Relaxed structures from a DFT study of OH adsorbed on Al/Co-terminated CoAl(110)

They can include metastable forms and reference structures, such as a clean host or a free molecule. Learned potentials proposed many of the starting structures, and made any amorphous part.

A slab (Al32Co32HO), relaxed in rev-vdW-DF2 with the first 32 atoms held:
66
Lattice="9.8332 0 0 -3.2777 9.2708 0 0 0 22.5" pbc="T T F"
Al 0 0 6
Co 2.458 0 6
Al 4.917 0 6
Co 7.375 0 6
Co -0.819 2.318 6
Al 1.639 2.318 6
Co 4.097 2.318 6
Al 6.555 2.318 6
Al -1.639 4.635 6
Co 0.819 4.635 6
Al 3.278 4.635 6
Co 5.736 4.635 6
Co -2.458 6.953 6
Al 0 6.953 6
Co 2.458 6.953 6
Al 4.917 6.953 6
Co 0.819 1.159 8.007
Al 3.278 1.159 8.007
Co 5.736 1.159 8.007
Al 8.194 1.159 8.007
Al 0 3.477 8.007
Co 2.458 3.477 8.007
Al 4.917 3.477 8.007
Co 7.375 3.477 8.007
Co -0.819 5.794 8.007
Al 1.639 5.794 8.007
Co 4.097 5.794 8.007
Al 6.555 5.794 8.007
Al -1.639 8.112 8.007
Co 0.819 8.112 8.007
Al 3.278 8.112 8.007
Co 5.736 8.112 8.007
Al -0.001 0.002 10.018
Al 4.919 0.005 10.018
Co 7.372 0.004 10.003
Co -0.819 2.317 10.003
Al 1.637 2.318 10.018
Co 4.096 2.322 9.996
Al 6.559 2.325 10.008
Co 0.815 4.637 10.003
Al 3.274 4.634 10.004
Co 5.738 4.634 9.99
Al 8.189 4.629 10.008
Al -0.004 6.949 10.018
Co 2.453 6.957 10.047
Al 4.917 6.957 10.004
Co 7.371 6.953 9.996
Co -0.809 9.264 10.013
Co 0.808 1.167 11.942
Co 5.745 1.19 11.918
Co 2.452 3.495 11.94
Co 7.374 3.477 11.943
Co -0.845 5.775 11.918
Co 4.133 5.769 11.895
Co 5.717 8.112 11.94
Co 0.728 8.177 11.934
Al 3.262 1.199 12.131
Al 4.918 3.48 12.147
Al 6.553 5.792 12.147
Al -1.682 8.114 12.131
Al 8.193 1.164 12.155
Al -0.005 3.476 12.155
Al 1.634 5.779 12.156
Al 3.291 8.122 12.157
O 1.942 7.319 13.359
H 1.693 7.497 14.287

A slab (Al32Co32HO), relaxed in rev-vdW-DF2 with the first 32 atoms held:
66
Lattice="9.8332 0 0 -3.2777 9.2708 0 0 0 22.5" pbc="T T F"
Al 0 0 6
Co 2.458 0 6
Al 4.917 0 6
Co 7.375 0 6
Co -0.819 2.318 6
Al 1.639 2.318 6
Co 4.097 2.318 6
Al 6.555 2.318 6
Al -1.639 4.635 6
Co 0.819 4.635 6
Al 3.278 4.635 6
Co 5.736 4.635 6
Co -2.458 6.953 6
Al 0 6.953 6
Co 2.458 6.953 6
Al 4.917 6.953 6
Co 0.819 1.159 8.007
Al 3.278 1.159 8.007
Co 5.736 1.159 8.007
Al 8.194 1.159 8.007
Al 0 3.477 8.007
Co 2.458 3.477 8.007
Al 4.917 3.477 8.007
Co 7.375 3.477 8.007
Co -0.819 5.794 8.007
Al 1.639 5.794 8.007
Co 4.097 5.794 8.007
Al 6.555 5.794 8.007
Al -1.639 8.112 8.007
Co 0.819 8.112 8.007
Al 3.278 8.112 8.007
Co 5.736 8.112 8.007
Al 4.912 0.003 9.994
Al 9.829 0.003 9.99
Al 1.624 2.328 10.021
Co 4.1 2.322 10.005
Al 6.546 2.311 10.047
Co 9.001 2.322 9.993
Co 0.811 4.646 9.993
Al 3.273 4.638 9.99
Co 5.738 4.629 10
Al 8.19 4.639 10.009
Al 4.934 6.941 10.02
Co -2.451 6.954 10
Al 0.003 6.964 10.046
Co 2.466 6.972 10.023
Co -0.822 9.266 10.005
Co 4.082 9.257 10.023
Co 0.753 1.144 11.932
Co 2.45 3.545 11.932
Co 4.067 5.732 11.926
Co 5.785 8.161 11.925
Co 5.587 1.14 11.979
Co 7.384 3.513 11.95
Co -0.851 5.773 11.95
Co 0.787 8.258 11.979
Al 8.15 1.182 12.101
Al 3.14 1.256 12.094
Al 0.007 3.472 12.131
Al 1.602 5.829 12.102
Al 6.519 5.82 12.138
Al 3.436 8.001 12.148
Al 4.922 3.463 12.154
Al -1.624 8.112 12.155
O 2.259 8.832 13.301
H 2.18 8.887 14.267
